Relaxed surfaces of Er3InN (Pm-3m)

Miller indices refer to the conventional cell with roughly a = 4.7 Å. A slab's termination, or an adsorbate's site, needn't be the most stable one. Unless it was free, the lattice is the bulk crystal's, which may come from another functional.

A (100) slab (9 Er, 3 In and 3 N atoms), relaxed in PBEsol with the first 5 atoms held:
15
Lattice="4.6932 0 0 0 4.6932 0 0 0 27.013" pbc="T T F"
In 0 0 12.333
Er 2.347 2.347 12.333
Er 2.347 0 14.68
Er 0 2.347 14.68
N 2.347 2.347 14.68
Er 2.347 2.347 7.668
In 0 0 7.86
N 2.347 2.347 9.938
Er 2.347 0 9.968
Er 0 2.347 9.968
Er 2.347 2.347 17.032
In 0 0 17.055
N 2.347 2.347 19.321
Er 2.347 0 19.464
Er 0 2.347 19.464

A (110) slab (15 Er, 5 In and 5 N atoms), relaxed in PBEsol:
25
Lattice="4.6932 0 0 0 6.6372 0 0 0 31.8729" pbc="T T F"
Er 2.347 1.817 7.902
Er 0 6.509 9.191
N 2.347 0.145 9.265
In 0 3.196 9.423
Er 2.347 4.867 10.793
Er 2.347 1.563 11.089
Er 0 3.349 12.64
N 2.347 3.336 12.61
In 0 6.616 12.606
Er 2.347 5.029 14.239
Er 2.347 1.706 14.311
Er 0 0.018 15.936
N 2.347 0.01 15.936
In 0 3.353 15.936
Er 2.347 1.706 17.562
Er 2.347 5.029 17.634
Er 0 3.349 19.233
N 2.347 3.336 19.263
In 0 6.616 19.267
Er 2.347 1.563 20.784
Er 2.347 4.867 21.08
In 0 3.196 22.45
N 2.347 0.145 22.608
Er 0 6.509 22.682
Er 2.347 1.817 23.971

A (211) slab (18 Er, 6 In and 6 N atoms), relaxed in PBEsol:
30
Lattice="6.6372 0 0 0 8.1289 0 0 0 26.7759" pbc="T T F"
Er 5.302 8.003 7.702
Er 3.205 2.637 8.645
In 6.541 2.642 8.707
N 6.541 6.765 8.775
Er 1.713 5.528 9.244
Er 5.048 5.289 9.548
N 3.246 4.027 10.407
In 3.393 8.109 10.499
Er 0.106 0.001 10.556
Er 4.882 2.636 11.531
Er 1.541 2.817 11.461
Er 3.259 5.443 12.344
In 6.594 5.41 12.434
N 6.636 1.376 12.475
Er 1.734 0.071 13.366
Er 5.053 8.058 13.41
In 3.276 2.719 14.342
N 3.318 6.753 14.301
Er 6.578 2.685 14.432
Er 1.563 5.492 15.245
Er 4.859 5.311 15.315
Er 3.424 8.128 16.22
In 0.074 0.02 16.277
N 6.565 4.102 16.369
Er 1.729 2.839 17.228
Er 5.032 2.601 17.532
N 3.222 1.364 18.001
In 3.222 5.487 18.069
Er 6.523 5.492 18.131
Er 1.983 0.126 19.074

A (210) slab (36 Er, 12 In and 12 N atoms), relaxed in PBEsol:
60
Lattice="9.3864 0 0 0 10.4943 0 0 0 27.8732" pbc="T T F"
Er 2.315 0.938 7.719
In 9.357 6.25 7.885
Er 9.218 9.412 8.518
Er 4.824 9.542 8.637
Er 7.118 4.083 8.747
Er 2.309 4.263 8.721
N 2.373 9.584 8.726
N 7.022 9.376 8.894
Er 7.03 7.288 9.644
Er 2.323 7.398 9.559
In 0.081 2.095 9.811
In 4.623 2.121 9.76
Er 7.081 0.108 10.723
N 2.353 5.249 10.722
N 7.033 5.157 10.699
Er 0.007 5.236 10.819
Er 4.687 5.217 10.78
Er 2.321 10.475 10.844
In 4.701 8.413 11.782
In 9.385 8.397 11.814
Er 2.351 3.146 11.872
Er 7.044 3.139 11.891
Er 2.358 6.348 12.813
Er 7.034 6.295 12.837
Er 4.696 1.044 12.919
N 2.352 1.057 12.936
N 7.046 1.055 12.919
Er 0.008 1.051 12.964
In 4.698 4.199 13.919
Er 7.046 9.431 13.883
In 0.004 4.197 13.954
Er 2.353 9.459 13.99
Er 4.701 7.344 14.909
N 7.045 7.339 14.937
Er 2.341 2.101 15.037
N 2.353 7.34 14.955
Er 0.002 7.352 14.954
Er 7.051 2.048 15.06
Er 7.045 5.249 16.001
Er 2.351 5.256 15.982
In 0.008 10.476 16.092
In 4.692 10.493 16.06
Er 7.014 8.414 17.029
Er 4.7 3.159 17.054
Er 9.381 3.178 17.093
N 7.046 3.147 17.151
N 2.339 3.239 17.174
Er 2.388 8.288 17.15
In 4.774 6.3 18.062
In 9.316 6.275 18.113
Er 2.337 1.107 18.229
Er 7.016 0.998 18.314
N 2.329 9.513 18.979
Er 2.425 4.312 19.127
N 7.066 9.305 19.147
Er 7.002 4.132 19.152
Er 0.131 9.347 19.236
Er 4.525 9.478 19.355
In 4.664 2.146 19.988
Er 7.008 7.458 20.154
